Relaxed structures from a DFT study of these cases:
- the reaction SiMe3(NMe2) → SiMe3* + NMe2* (with further changes of bonds; SiMe3(NMe2) = (dimethylamino)trimethylsilane) on Cu2O(100) with 5.6 bridging OH per nm² (a model of copper's native oxide)
- the reaction O-H* + SiMe3(NMe2) → O-SiMe3* + HNMe2 (SiMe3(NMe2) = (dimethylamino)trimethylsilane) on Cu2O(100) with 5.6 bridging OH per nm² (a model of copper's native oxide)
- (dimethylamino)trimethylsilane adsorbed on Cu2O(100) with 5.6 bridging OH per nm² (a model of copper's native oxide)

They can include metastable forms and reference structures, such as a clean host or a free molecule. Learned potentials proposed many of the starting structures, and made any amorphous part.

A slab (C3Cu64H24O40Si), relaxed in r2SCAN+rVV10 with the first 56 atoms held:
132
Lattice="11.9648 0 0 0 11.9648 0 0 0 30" pbc="T T F"
H 2.984 0.804 6.008
H 8.967 0.816 6.012
H 5.975 3.802 6.002
H 11.955 3.81 6.005
H 2.991 6.791 6.003
H 8.97 6.787 6
H 5.982 9.79 6.003
H 11.963 9.783 6.015
O 5.976 2.989 6.521
O 11.957 2.994 6.521
O 2.989 5.976 6.522
O 8.971 5.975 6.521
O 5.98 8.975 6.521
O 11.962 8.967 6.53
O 2.984 11.954 6.526
O 8.966 11.963 6.525
Cu 1.565 0.014 7.71
Cu 4.402 0.014 7.711
Cu 7.549 0.019 7.712
Cu 10.384 0.017 7.71
Cu 1.411 3.013 7.706
Cu 4.558 3.011 7.706
Cu 7.394 3.013 7.707
Cu 10.54 3.014 7.707
Cu 1.57 6.001 7.707
Cu 4.406 5.999 7.709
Cu 7.552 5.999 7.706
Cu 10.388 6.001 7.708
Cu 1.416 8.988 7.714
Cu 4.563 8.997 7.707
Cu 7.397 8.995 7.708
Cu 10.542 8.988 7.713
O 5.975 0.001 8.656
O 2.984 2.989 8.651
O 8.967 2.991 8.653
O 5.98 5.982 8.652
O 11.962 5.983 8.652
O 2.992 8.972 8.655
O 8.968 8.971 8.656
O 11.957 11.963 8.655
Cu 2.983 1.487 9.713
Cu 5.978 1.505 9.71
Cu 8.969 1.488 9.714
Cu 11.959 1.503 9.708
Cu 2.985 4.491 9.708
Cu 5.98 4.481 9.716
Cu 8.97 4.493 9.71
Cu 11.96 4.482 9.714
Cu 2.989 7.469 9.715
Cu 5.978 7.486 9.708
Cu 8.969 7.469 9.718
Cu 11.961 7.485 9.71
Cu 2.986 10.476 9.71
Cu 5.977 10.463 9.717
Cu 8.969 10.476 9.71
Cu 11.958 10.46 9.715
O 5.988 2.991 10.791
O 11.959 2.989 10.788
O 2.998 5.978 10.788
O 8.964 5.978 10.792
O 5.969 8.97 10.793
O 11.958 8.97 10.792
O 2.99 11.962 10.789
O 8.97 11.962 10.79
Cu 1.506 0.01 11.871
Cu 10.461 0.011 11.864
Cu 1.49 2.989 11.857
Cu 4.498 2.993 11.865
Cu 7.478 2.984 11.866
Cu 10.475 2.98 11.873
Cu 1.509 5.96 11.864
Cu 4.483 5.978 11.871
Cu 7.48 5.976 11.875
Cu 10.463 5.955 11.856
Cu 1.484 8.968 11.868
Cu 4.477 8.967 11.87
Cu 7.462 8.964 11.868
Cu 10.463 8.966 11.86
Cu 4.483 11.959 11.863
Cu 7.482 11.955 11.868
O 0 0.032 12.922
O 2.993 3.002 12.917
O 8.976 2.976 12.934
O 0.003 5.928 12.913
O 5.982 5.975 12.938
O 2.978 8.968 12.935
O 8.966 8.962 12.927
O 5.983 11.957 12.928
Cu 0.002 7.521 13.824
Cu 11.962 10.412 13.842
Cu 3.021 1.434 13.867
Cu 8.966 1.405 13.882
Cu 0.027 1.582 13.9
Cu 6.004 1.567 13.874
Cu 0.023 4.376 13.893
Cu 6.003 4.402 13.883
Cu 2.999 4.564 13.881
Cu 8.996 4.551 13.876
Cu 2.989 7.384 13.87
Cu 9.007 7.392 13.879
Cu 5.969 7.548 13.882
Cu 5.968 10.383 13.873
Cu 8.969 10.534 13.877
Cu 3.02 10.557 13.86
O 3.023 0.015 15.05
O 11.923 8.962 14.965
O 0.008 2.982 15.107
O 5.981 2.982 15.065
O 2.961 5.974 15.074
O 8.989 5.969 15.06
O 5.915 8.968 15.063
O 8.914 11.951 15.063
H 3.853 0.017 15.544
H 0.83 2.984 15.612
H 6.794 2.98 15.585
H 3.774 5.976 15.594
H 9.807 5.957 15.573
H 6.711 8.972 15.609
H 9.706 11.952 15.616
H 2.573 8.28 16.532
Si 0.192 8.944 16.601
H 11.92 6.487 16.721
H 2.405 10.037 16.65
H 11.603 11.334 16.889
C 2.003 9.085 17.006
H 10.379 7.296 17.105
H 10.153 10.32 17.079
C 11.463 7.333 17.245
C 11.22 10.398 17.309
H 2.173 9.027 18.085
H 11.661 7.201 18.312
H 11.322 10.464 18.396

A slab (C3Cu64H24O40Si), relaxed in r2SCAN+rVV10 with the first 56 atoms held:
132
Lattice="11.9648 0 0 0 11.9648 0 0 0 30" pbc="T T F"
H 2.984 0.804 6.008
H 8.967 0.816 6.012
H 5.975 3.802 6.002
H 11.955 3.81 6.005
H 2.991 6.791 6.003
H 8.97 6.787 6
H -0.001 9.783 6.015
H 5.982 9.79 6.003
O 5.976 2.989 6.521
O 11.957 2.994 6.521
O 2.989 5.976 6.522
O 8.971 5.975 6.521
O 5.98 8.975 6.521
O 11.962 8.967 6.53
O 2.984 11.954 6.526
O 8.966 11.963 6.525
Cu 1.565 0.014 7.71
Cu 4.402 0.014 7.711
Cu 7.549 0.019 7.712
Cu 10.384 0.017 7.71
Cu 1.411 3.013 7.706
Cu 4.558 3.011 7.706
Cu 7.394 3.013 7.707
Cu 10.54 3.014 7.707
Cu 1.57 6.001 7.706
Cu 4.406 5.999 7.708
Cu 7.552 5.999 7.706
Cu 10.388 6.001 7.708
Cu 1.416 8.988 7.714
Cu 4.563 8.997 7.706
Cu 7.397 8.995 7.708
Cu 10.542 8.988 7.713
O 5.975 0.001 8.656
O 2.984 2.988 8.651
O 8.967 2.99 8.653
O 5.98 5.982 8.652
O 11.962 5.983 8.652
O 2.992 8.972 8.655
O 8.968 8.971 8.656
O 11.957 11.963 8.655
Cu 2.983 1.487 9.714
Cu 5.978 1.505 9.71
Cu 8.969 1.488 9.714
Cu 11.958 1.503 9.708
Cu 2.985 4.491 9.708
Cu 5.98 4.481 9.716
Cu 8.97 4.493 9.71
Cu 11.96 4.482 9.714
Cu 2.989 7.469 9.715
Cu 5.978 7.486 9.708
Cu 8.969 7.469 9.718
Cu 11.961 7.485 9.71
Cu 2.986 10.476 9.71
Cu 5.977 10.464 9.717
Cu 8.969 10.476 9.71
Cu 11.958 10.46 9.715
O 5.979 2.99 10.791
O 11.96 2.99 10.788
O 2.994 5.977 10.787
O 8.966 5.978 10.793
O 5.975 8.971 10.792
O 11.951 8.97 10.793
O 2.99 11.961 10.789
O 8.966 11.962 10.79
Cu 1.503 0.006 11.868
Cu 10.46 0.011 11.86
Cu 1.488 2.987 11.861
Cu 4.491 2.985 11.868
Cu 7.472 2.984 11.863
Cu 10.474 2.986 11.868
Cu 1.507 5.966 11.866
Cu 4.482 5.98 11.866
Cu 7.479 5.979 11.873
Cu 10.46 5.961 11.861
Cu 1.477 8.966 11.867
Cu 4.481 8.967 11.867
Cu 7.465 8.969 11.871
Cu 10.46 8.968 11.867
Cu 4.48 11.956 11.867
Cu 7.479 11.957 11.87
O 11.962 0.029 12.919
O 2.987 2.988 12.924
O 8.972 2.982 12.926
O 0.001 5.943 12.917
O 5.98 5.979 12.934
O 2.977 8.966 12.926
O 8.965 8.97 12.936
O 5.98 11.954 12.931
Cu 11.955 7.528 13.837
Cu 11.953 10.407 13.837
Cu 2.991 1.417 13.872
Cu 8.966 1.413 13.876
Cu 0.009 1.585 13.891
Cu 5.984 1.565 13.872
Cu 0.008 4.389 13.891
Cu 5.983 4.403 13.874
Cu 2.995 4.556 13.876
Cu 8.971 4.554 13.873
Cu 2.992 7.385 13.863
Cu 8.977 7.393 13.879
Cu 5.965 7.553 13.879
Cu 5.964 10.381 13.878
Cu 2.989 10.549 13.86
Cu 8.977 10.545 13.883
O 11.909 8.968 14.976
O 2.963 -0.001 15.057
O 8.929 0.001 15.066
O 5.949 2.983 15.057
O 11.94 2.987 15.096
O 2.971 5.972 15.063
O 8.932 5.969 15.058
O 5.912 8.967 15.068
H 3.781 0.001 15.571
H 9.732 0.013 15.602
H 0.789 2.988 15.615
H 6.758 2.983 15.585
H 3.791 5.97 15.573
H 9.731 5.961 15.6
H 6.712 8.968 15.607
H 2.454 8.053 16.627
Si 0.162 8.968 16.615
H 2.48 9.822 16.615
H 11.705 6.542 16.824
H 11.745 11.402 16.81
C 1.975 8.947 17.035
H 10.208 7.472 17.084
H 10.237 10.497 17.091
C 11.283 7.442 17.287
C 11.314 10.513 17.282
H 2.134 8.952 18.117
H 11.413 7.343 18.367
H 11.454 10.616 18.361

A slab (Cu64H16O40), relaxed in r2SCAN+rVV10 with the first 56 atoms held:
120
Lattice="11.9648 0 0 0 11.9648 0 0 0 30" pbc="T T F"
H 2.984 0.804 6.008
H 8.967 0.816 6.012
H 5.975 3.802 6.002
H 11.955 3.81 6.005
H 2.991 6.791 6.003
H 8.97 6.787 6
H -0.001 9.783 6.015
H 5.982 9.79 6.003
O 5.976 2.989 6.521
O 11.957 2.994 6.521
O 2.989 5.976 6.522
O 8.971 5.975 6.521
O 5.98 8.975 6.521
O 11.962 8.967 6.53
O 2.984 11.954 6.526
O 8.966 11.963 6.525
Cu 1.565 0.014 7.71
Cu 4.402 0.014 7.711
Cu 7.549 0.019 7.712
Cu 10.384 0.017 7.71
Cu 1.411 3.013 7.706
Cu 4.558 3.011 7.706
Cu 7.394 3.013 7.707
Cu 10.54 3.014 7.707
Cu 1.57 6.001 7.706
Cu 4.406 5.999 7.708
Cu 7.552 5.999 7.706
Cu 10.388 6.001 7.708
Cu 1.416 8.988 7.714
Cu 4.563 8.997 7.706
Cu 7.397 8.995 7.708
Cu 10.542 8.988 7.713
O 5.975 0.001 8.656
O 2.984 2.988 8.651
O 8.967 2.99 8.653
O 5.98 5.982 8.652
O 11.962 5.983 8.652
O 2.992 8.972 8.655
O 8.968 8.971 8.656
O 11.957 11.963 8.655
Cu 2.983 1.487 9.714
Cu 5.978 1.505 9.71
Cu 8.969 1.488 9.714
Cu 11.958 1.503 9.708
Cu 2.985 4.491 9.708
Cu 5.98 4.481 9.716
Cu 8.97 4.493 9.71
Cu 11.96 4.482 9.714
Cu 2.989 7.469 9.715
Cu 5.978 7.486 9.708
Cu 8.969 7.469 9.718
Cu 11.961 7.485 9.71
Cu 2.986 10.476 9.71
Cu 5.977 10.464 9.718
Cu 8.969 10.476 9.71
Cu 11.958 10.46 9.715
O 0 2.99 10.787
O 5.978 2.99 10.792
O 2.991 5.977 10.79
O 8.975 5.977 10.792
O -0.001 8.97 10.792
O 5.983 8.971 10.791
O 2.981 11.962 10.791
O 8.975 11.962 10.79
Cu 1.493 2.988 11.86
Cu 4.489 2.987 11.868
Cu 7.476 2.983 11.86
Cu 10.476 2.981 11.864
Cu 1.504 5.984 11.868
Cu 4.487 5.977 11.861
Cu 7.486 5.976 11.869
Cu 10.469 5.983 11.862
Cu 1.495 8.969 11.861
Cu 4.493 8.968 11.867
Cu 7.478 8.971 11.861
Cu 10.475 8.974 11.868
Cu 1.495 11.961 11.872
Cu 4.479 11.961 11.858
Cu 7.484 11.961 11.864
Cu 10.466 11.96 11.866
O 11.961 0 12.936
O 2.989 2.988 12.929
O 8.977 2.977 12.923
O 0.003 5.996 12.926
O 5.986 5.979 12.928
O 2.993 8.965 12.928
O 8.977 8.971 12.929
O 5.981 11.962 12.919
Cu 3.014 1.413 13.872
Cu 9 1.408 13.874
Cu 0.034 1.576 13.874
Cu 6.003 1.567 13.869
Cu 0.034 4.42 13.866
Cu 6.006 4.404 13.871
Cu 3.043 4.56 13.875
Cu 8.992 4.553 13.866
Cu 3.046 7.395 13.876
Cu 8.99 7.396 13.871
Cu 0.033 7.566 13.875
Cu 6.009 7.556 13.871
Cu 0.037 10.393 13.881
Cu 6.009 10.392 13.869
Cu 3.015 10.54 13.871
Cu 8.999 10.544 13.876
O 0.021 3.001 15.049
O 5.983 2.984 15.055
O 3.042 5.977 15.062
O 8.962 5.973 15.05
O 0.017 8.977 15.068
O 5.991 8.975 15.055
O 2.996 11.959 15.055
O 8.981 11.959 15.064
H 0.834 3.004 15.569
H 6.795 2.982 15.577
H 3.862 5.976 15.57
H 9.768 5.972 15.581
H 0.834 8.972 15.583
H 6.805 8.975 15.574
H 3.808 11.959 15.577
H 9.794 11.959 15.584

A slab (C5Cu64H31NO40Si), relaxed in r2SCAN+rVV10 with the first 56 atoms held:
142
Lattice="11.9648 0 0 0 11.9648 0 0 0 30" pbc="T T F"
H 2.984 0.804 6.008
H 8.967 0.816 6.012
H 5.975 3.802 6.002
H 11.955 3.81 6.005
H 2.991 6.791 6.003
H 8.97 6.787 6
H -0.001 9.783 6.015
H 5.982 9.79 6.003
O 5.976 2.989 6.521
O 11.957 2.994 6.521
O 2.989 5.976 6.522
O 8.971 5.975 6.521
O 5.98 8.975 6.521
O 11.962 8.967 6.53
O 2.984 11.954 6.526
O 8.966 11.963 6.525
Cu 1.565 0.014 7.71
Cu 4.402 0.014 7.711
Cu 7.549 0.019 7.712
Cu 10.384 0.017 7.71
Cu 1.411 3.013 7.706
Cu 4.558 3.011 7.706
Cu 7.394 3.013 7.707
Cu 10.54 3.014 7.707
Cu 1.57 6.001 7.706
Cu 4.406 5.999 7.708
Cu 7.552 5.999 7.706
Cu 10.388 6.001 7.708
Cu 1.416 8.988 7.714
Cu 4.563 8.997 7.706
Cu 7.397 8.995 7.708
Cu 10.542 8.988 7.713
O 5.975 0.001 8.656
O 2.984 2.988 8.651
O 8.967 2.99 8.653
O 5.98 5.982 8.652
O 11.962 5.983 8.652
O 2.992 8.972 8.655
O 8.968 8.971 8.656
O 11.957 11.963 8.655
Cu 2.983 1.487 9.714
Cu 5.978 1.505 9.71
Cu 8.969 1.488 9.714
Cu 11.958 1.503 9.708
Cu 2.985 4.491 9.708
Cu 5.98 4.481 9.716
Cu 8.97 4.493 9.71
Cu 11.96 4.482 9.714
Cu 2.989 7.469 9.715
Cu 5.978 7.486 9.708
Cu 8.969 7.469 9.718
Cu 11.961 7.485 9.71
Cu 2.986 10.476 9.71
Cu 5.977 10.464 9.718
Cu 8.969 10.476 9.71
Cu 11.958 10.46 9.715
O 6.065 2.992 10.797
O 11.942 2.993 10.783
O 2.993 5.976 10.788
O 8.951 5.974 10.788
O 0.012 8.972 10.8
O 5.964 8.969 10.796
O 2.934 11.962 10.784
O 8.966 11.961 10.791
Cu 4.447 0.014 11.819
Cu 7.442 0.001 11.826
Cu 1.5 3.03 11.81
Cu 4.548 3.009 11.837
Cu 1.515 8.972 11.842
Cu 10.465 8.964 11.825
Cu 10.449 0.017 11.878
Cu 7.544 2.949 11.908
Cu 10.493 2.956 11.913
Cu 4.485 5.976 11.862
Cu 7.462 5.968 11.859
Cu 10.433 6.027 11.864
Cu 1.504 6.056 11.865
Cu 4.467 8.97 11.871
Cu 7.474 8.961 11.851
Cu 1.481 11.927 11.913
O 5.935 0.024 12.883
O 3.015 3.049 12.852
O 5.977 5.97 12.943
O 11.944 6.126 12.891
O 2.967 8.959 12.95
O 8.993 8.954 12.903
O 11.938 0.056 12.951
O 9.031 2.898 13.019
Cu 3.066 1.48 13.81
Cu 0.19 1.698 13.805
Cu 0.106 4.548 13.825
Cu 3.05 4.593 13.845
Cu 8.886 7.383 13.848
Cu 5.901 10.405 13.83
Cu 8.669 10.518 13.819
Cu 3.12 10.57 13.823
Cu 8.719 1.327 13.935
Cu 5.931 1.589 13.857
Cu 5.994 4.397 13.894
Cu 8.887 4.508 13.89
Cu 3.078 7.364 13.857
Cu 5.948 7.552 13.88
Cu 11.824 7.348 14.248
Cu 11.277 11.381 14.53
O 3.228 0.051 14.965
O 0.231 3.128 14.996
O 8.764 5.962 15.036
O 5.853 8.986 15.035
O 8.304 11.869 15.042
O 5.911 2.986 15.081
O 3.071 5.969 15.085
H 1.086 3.179 15.441
H 7.871 5.962 15.407
H 2.518 0.052 15.619
H 6.713 2.922 15.614
H 3.916 5.948 15.552
H 6.642 9.051 15.588
H 1.565 9.427 15.64
H 9.019 11.714 15.69
N 11.794 8.26 15.912
H 11.225 9.121 15.884
O 10.734 10.903 16.201
H 1.843 7.839 16.386
C 1.171 8.697 16.351
H 1.079 1.088 16.622
H 10.203 2.023 16.625
H 10.204 7.055 16.606
C 11.191 7.374 16.935
H 11.818 6.491 17.058
H 1.112 9.157 17.343
C 0.907 0.445 17.493
H 8.944 1.174 17.541
C 10.011 1.414 17.514
H 1.605 11.568 17.461
Si 11.081 11.841 17.499
H 11.118 7.901 17.892
H 1.148 1.033 18.382
H 10.233 2.032 18.389
H 11.467 10.009 19.144
H 9.756 10.434 19.059
C 10.769 10.845 19.052
H 10.882 11.463 19.946

A slab (C5Cu64H31NO40Si), relaxed in r2SCAN+rVV10 with the first 56 atoms held:
142
Lattice="11.9648 0 0 0 11.9648 0 0 0 30" pbc="T T F"
H 2.984 0.804 6.008
H 8.967 0.816 6.012
H 5.975 3.802 6.002
H 11.955 3.81 6.005
H 2.991 6.791 6.003
H 8.97 6.787 6
H -0.001 9.783 6.015
H 5.982 9.79 6.003
O 5.976 2.989 6.521
O 11.957 2.994 6.521
O 2.989 5.976 6.522
O 8.971 5.975 6.521
O 5.98 8.975 6.521
O 11.962 8.967 6.53
O 2.984 11.954 6.526
O 8.966 11.963 6.525
Cu 1.565 0.014 7.71
Cu 4.402 0.014 7.711
Cu 7.549 0.019 7.712
Cu 10.384 0.017 7.71
Cu 1.411 3.013 7.706
Cu 4.558 3.011 7.706
Cu 7.394 3.013 7.707
Cu 10.54 3.014 7.707
Cu 1.57 6.001 7.706
Cu 4.406 5.999 7.708
Cu 7.552 5.999 7.706
Cu 10.388 6.001 7.708
Cu 1.416 8.988 7.714
Cu 4.563 8.997 7.706
Cu 7.397 8.995 7.708
Cu 10.542 8.988 7.713
O 5.975 0.001 8.656
O 2.984 2.988 8.651
O 8.967 2.99 8.653
O 5.98 5.982 8.652
O 11.962 5.983 8.652
O 2.992 8.972 8.655
O 8.968 8.971 8.656
O 11.957 11.963 8.655
Cu 2.983 1.487 9.714
Cu 5.978 1.505 9.71
Cu 8.969 1.488 9.714
Cu 11.958 1.503 9.708
Cu 2.985 4.491 9.708
Cu 5.98 4.481 9.716
Cu 8.97 4.493 9.71
Cu 11.96 4.482 9.714
Cu 2.989 7.469 9.715
Cu 5.978 7.486 9.708
Cu 8.969 7.469 9.718
Cu 11.961 7.485 9.71
Cu 2.986 10.476 9.71
Cu 5.977 10.464 9.718
Cu 8.969 10.476 9.71
Cu 11.958 10.46 9.715
O 6.005 2.991 10.789
O 11.954 2.99 10.789
O 2.975 5.976 10.785
O 8.939 5.978 10.794
O -0.001 8.97 10.793
O 6.009 8.97 10.788
O 2.979 11.962 10.793
O 8.975 11.962 10.792
Cu 1.491 2.944 11.85
Cu 1.459 5.975 11.827
Cu 4.514 2.951 11.858
Cu 7.487 2.992 11.876
Cu 10.474 2.991 11.879
Cu 4.466 5.975 11.86
Cu 7.454 5.974 11.881
Cu 10.434 5.978 11.861
Cu 1.503 8.998 11.853
Cu 4.522 8.993 11.862
Cu 7.497 8.964 11.868
Cu 10.484 8.962 11.881
Cu 1.493 11.952 11.878
Cu 4.479 11.957 11.859
Cu 7.488 11.963 11.871
Cu 10.465 11.955 11.869
O 5.981 0.002 12.923
O 3.005 2.883 12.897
O 8.979 2.994 12.95
O 5.952 5.975 12.942
O 11.939 5.98 12.913
O 3.014 9.034 12.904
O 8.987 8.96 12.947
O 11.958 11.951 12.944
Cu 2.923 4.475 13.797
Cu 2.918 7.42 13.77
Cu 3.026 1.362 13.917
Cu 9.013 1.416 13.886
Cu 0.018 1.566 13.88
Cu 6.015 1.568 13.882
Cu 0.023 4.404 13.862
Cu 5.995 4.394 13.877
Cu 8.996 4.567 13.898
Cu 9 7.386 13.895
Cu 0.034 7.55 13.872
Cu 6.038 7.564 13.863
Cu 0.036 10.379 13.893
Cu 6.045 10.398 13.873
Cu 9.017 10.54 13.881
Cu 3.023 10.577 13.897
O 2.728 5.952 14.84
O 0.027 2.99 15.062
O 6.017 2.98 15.078
O 8.98 5.978 15.096
O 0.039 8.959 15.078
O 6.108 8.981 15.061
O 3.003 11.946 15.144
O 9.01 11.959 15.069
H 0.868 2.992 15.536
H 6.981 8.983 15.477
H 6.858 2.984 15.553
H 9.806 5.978 15.598
H 0.87 8.953 15.569
H 3.831 11.934 15.64
H 9.836 11.96 15.568
H 3.282 5.968 15.679
H 3.188 8.671 16.072
H 5.845 5.602 16.423
H 0.967 6.364 16.66
H 4.219 3.897 16.846
H 5.517 7.279 16.861
N 3.937 5.941 17.244
C 5.365 6.245 17.171
C 3.216 8.776 17.165
H 4.194 9.196 17.409
H 2.461 9.514 17.455
H 2.653 4.305 17.567
C 3.719 4.535 17.583
C 1.123 6.609 17.715
Si 2.889 7.14 18.004
H 0.441 7.422 17.977
H 5.877 6.08 18.131
H 0.839 5.742 18.315
H 4.115 4.278 18.577
C 3.24 7.275 19.837
H 4.274 7.571 20.025
H 3.064 6.326 20.349
H 2.594 8.024 20.304
